Relaxed point defects in TiLi2S3 (C2/m)

Each is one defect in a periodic cell, named by the atoms that it adds and removes. Nearby atoms may have rearranged, and its site needn't be the most stable one. Unless it was free, the lattice is the bulk crystal's, which may come from another functional.

One S vacancy (Li16S23Ti8, charge +2), loosely relaxed in r2SCAN+rVV10:
47
Lattice="5.1512 -5.3262 -5.9192 5.1512 5.3262 -5.9192 7.1466 -5.3262 5.9431" pbc="T T T"
Li 12.424 -1.717 -8.944
Li 9.206 0.008 -8.929
S 10.355 -1.841 -7.4
S 13.322 -3.434 -7.26
S 7.113 -3.378 -7.171
S 7.272 -0.037 -7.247
Ti 8.556 -1.747 -6.115
Ti 8.247 1.815 -5.985
Li 8.221 -5.309 -5.931
Li 14.335 -5.323 -5.885
Ti 11.374 -3.641 -5.871
Ti 5.157 3.433 -5.786
S 6.041 -5.267 -4.554
S 9.251 -3.431 -4.57
S 12.211 -5.343 -4.486
S 12.385 -1.885 -4.509
S 9.066 -0.043 -4.527
S 6.213 1.827 -4.497
Li 10.218 -1.784 -3.039
Li 4.053 1.73 -2.954
Li 13.323 -7.091 -2.888
Li 10.258 -5.33 -2.943
Li 7.268 -3.74 -2.864
Li 13.354 -3.598 -2.922
Li 3.921 -1.676 -2.805
Li 7.312 0.14 -2.787
S 11.284 -0.075 -1.485
S 8.337 -5.338 -1.37
S 5.065 -3.47 -1.421
S 11.214 -3.416 -1.373
S 1.962 -1.868 -1.368
S 8.117 -1.882 -1.413
S 5.264 -0.002 -1.411
S 11.258 -7.184 -1.313
Ti 12.119 -9.128 -0.209
Li 12.198 -5.203 -0.064
Ti 9.21 -3.536 -0.021
Ti 6.139 -1.831 0.002
Ti 9.238 -7.091 0.083
Li 6.175 -5.303 0.058
S 10.398 -8.741 1.424
S 10.153 -5.305 1.437
S 7.218 -3.452 1.401
S 4.141 -1.873 1.376
S 10.269 -1.848 1.403
Li 5.119 -3.547 2.931
Li 8.186 -5.312 2.952

One S vacancy (Li16S23Ti8, charge +1, atomic moments summing to 0.9 μB), loosely relaxed in r2SCAN+rVV10:
47
Lattice="5.1512 -5.3262 -5.9192 5.1512 5.3262 -5.9192 7.1466 -5.3262 5.9431" pbc="T T T"
Li 12.411 -1.728 -8.932
Li 9.19 0.009 -8.917
S 10.356 -1.849 -7.403
S 13.323 -3.43 -7.253
S 7.109 -3.382 -7.171
S 7.265 -0.047 -7.231
Ti 8.551 -1.73 -6.133
Ti 8.342 1.852 -5.969
Li 8.21 -5.302 -5.928
Li 14.328 -5.323 -5.882
Ti 11.389 -3.667 -5.854
Ti 5.188 3.395 -5.792
S 6.035 -5.276 -4.551
S 9.242 -3.424 -4.572
S 12.217 -5.337 -4.486
S 12.385 -1.88 -4.508
S 9.094 -0.04 -4.524
S 6.216 1.813 -4.497
Li 10.263 -5.315 -2.952
Li 10.219 -1.801 -3.03
Li 4.062 1.725 -2.97
Li 13.323 -7.086 -2.891
Li 7.284 -3.738 -2.863
Li 13.352 -3.604 -2.908
Li 3.911 -1.68 -2.821
Li 7.318 0.152 -2.783
S 5.086 -3.487 -1.488
S 11.283 -0.088 -1.486
S 8.342 -5.336 -1.378
S 11.221 -3.427 -1.37
S 1.973 -1.856 -1.37
S 8.127 -1.869 -1.42
S 5.246 -0.003 -1.42
S 11.261 -7.191 -1.309
Ti 12.118 -9.142 -0.2
Li 12.203 -5.208 -0.07
Li 6.187 -5.308 0.04
Ti 9.159 -3.459 -0.044
Ti 6.018 -1.869 0
Ti 9.248 -7.051 0.097
S 10.389 -8.75 1.418
S 10.157 -5.302 1.435
S 7.206 -3.469 1.401
S 4.124 -1.842 1.444
S 10.271 -1.849 1.4
Li 8.19 -5.323 2.944
Li 5.128 -3.545 2.946

One S vacancy (Li16S23Ti8, charge +2), relaxed in HSE06:
47
Lattice="5.1512 -5.3262 -5.9192 5.1512 5.3262 -5.9192 7.1466 -5.3262 5.9431" pbc="T T T"
Li 12.434 -1.722 -8.948
Li 9.201 0.016 -8.936
S 10.367 -1.844 -7.396
S 13.315 -3.424 -7.249
S 7.281 -0.034 -7.24
S 7.103 -3.361 -7.144
Ti 8.571 -1.743 -6.126
Ti 8.249 1.809 -5.985
Li 8.217 -5.305 -5.928
Li 14.327 -5.327 -5.882
Ti 11.38 -3.649 -5.862
Ti 5.159 3.427 -5.786
S 6.023 -5.272 -4.567
S 9.262 -3.42 -4.587
S 12.198 -5.348 -4.491
S 12.395 -1.897 -4.517
S 9.057 -0.042 -4.538
S 6.218 1.835 -4.508
Li 10.215 -1.793 -3.045
Li 4.047 1.733 -2.955
Li 13.326 -7.101 -2.88
Li 10.259 -5.329 -2.945
Li 13.351 -3.591 -2.921
Li 7.277 -3.76 -2.848
Li 3.903 -1.683 -2.792
Li 7.325 0.147 -2.769
S 11.287 -0.086 -1.484
S 8.356 -5.336 -1.364
S 5.059 -3.464 -1.412
S 11.207 -3.395 -1.366
S 1.953 -1.875 -1.356
S 8.111 -1.895 -1.405
S 5.277 -0.003 -1.404
S 11.246 -7.196 -1.309
Ti 12.108 -9.14 -0.211
Li 12.185 -5.185 -0.085
Ti 9.209 -3.529 -0.013
Ti 6.132 -1.832 -0.009
Ti 9.243 -7.087 0.079
Li 6.188 -5.296 0.063
S 10.401 -8.734 1.411
S 10.144 -5.3 1.43
S 7.224 -3.434 1.393
S 4.142 -1.885 1.369
S 10.27 -1.854 1.396
Li 8.189 -5.309 2.947
Li 5.123 -3.538 2.929

One S vacancy (Li16S23Ti8, charge +1, atomic moments summing to 0.9 μB), relaxed in HSE06:
47
Lattice="5.1512 -5.3262 -5.9192 5.1512 5.3262 -5.9192 7.1466 -5.3262 5.9431" pbc="T T T"
Li 12.406 -1.731 -8.938
Li 9.177 0.011 -8.922
S 10.362 -1.852 -7.403
S 13.307 -3.419 -7.241
S 7.274 -0.04 -7.215
S 7.095 -3.364 -7.147
Ti 8.562 -1.719 -6.141
Ti 8.373 1.861 -5.971
Li 8.204 -5.29 -5.93
Li 14.317 -5.328 -5.882
Ti 11.389 -3.681 -5.838
Ti 5.199 3.379 -5.793
S 6.016 -5.283 -4.564
S 9.248 -3.41 -4.585
S 12.209 -5.341 -4.493
S 12.393 -1.895 -4.519
S 9.095 -0.037 -4.534
S 6.216 1.813 -4.514
Li 10.214 -1.811 -3.027
Li 4.054 1.728 -2.974
Li 13.332 -7.092 -2.889
Li 10.277 -5.33 -2.942
Li 7.302 -3.755 -2.852
Li 13.35 -3.6 -2.908
Li 3.895 -1.679 -2.818
Li 7.326 0.161 -2.77
S 5.08 -3.492 -1.493
S 11.29 -0.091 -1.483
S 8.359 -5.331 -1.371
S 11.215 -3.416 -1.362
S 1.975 -1.861 -1.361
S 8.126 -1.878 -1.415
S 5.249 0 -1.42
S 11.248 -7.209 -1.304
Ti 12.11 -9.154 -0.203
Li 12.192 -5.199 -0.091
Li 6.204 -5.309 0.046
Ti 9.147 -3.444 -0.04
Ti 5.995 -1.875 -0.012
Ti 9.251 -7.048 0.093
S 10.396 -8.742 1.401
S 10.144 -5.299 1.421
S 7.208 -3.461 1.392
S 10.277 -1.853 1.389
S 4.113 -1.848 1.441
Li 8.191 -5.323 2.936
Li 5.128 -3.543 2.942

One S vacancy (Li16S23Ti8), loosely relaxed in HSE06:
47
Lattice="5.1512 -5.3262 -5.9192 5.1512 5.3262 -5.9192 7.1466 -5.3262 5.9431" pbc="T T T"
Li 12.451 -1.75 -8.929
Li 9.206 0.032 -8.909
S 10.367 -1.849 -7.407
S 7.096 -3.364 -7.172
S 13.339 -3.443 -7.233
S 7.275 -0.035 -7.235
Ti 8.568 -1.726 -6.126
Li 8.204 -5.303 -5.933
Li 14.324 -5.342 -5.864
Ti 11.311 -3.658 -5.893
Ti 8.265 1.872 -5.931
Ti 5.192 3.399 -5.839
S 6.032 -5.279 -4.558
S 9.231 -3.423 -4.567
S 12.207 -5.346 -4.513
S 12.371 -1.88 -4.525
S 9.073 -0.047 -4.531
S 6.22 1.813 -4.508
Li 10.24 -1.806 -3.051
Li 10.271 -5.326 -2.954
Li 4.042 1.719 -2.976
Li 13.338 -7.08 -2.91
Li 13.316 -3.592 -2.924
Li 7.262 -3.77 -2.825
Li 3.921 -1.697 -2.79
Li 7.318 0.173 -2.768
S 11.297 -0.092 -1.473
S 8.355 -5.334 -1.372
S 5.085 -3.471 -1.434
S 11.204 -3.425 -1.363
S 1.963 -1.855 -1.394
S 8.133 -1.877 -1.441
S 5.242 0.002 -1.418
S 11.264 -7.199 -1.298
Ti 12.118 -9.145 -0.186
Li 12.188 -5.184 -0.082
Li 6.192 -5.292 0.03
Ti 9.135 -3.446 0.012
Ti 6.138 -1.84 -0.002
Ti 9.227 -7.078 0.077
S 10.401 -8.736 1.418
S 10.174 -5.318 1.423
S 7.206 -3.486 1.423
S 4.142 -1.86 1.409
S 10.282 -1.852 1.416
Li 8.215 -5.328 2.929
Li 5.112 -3.53 2.954
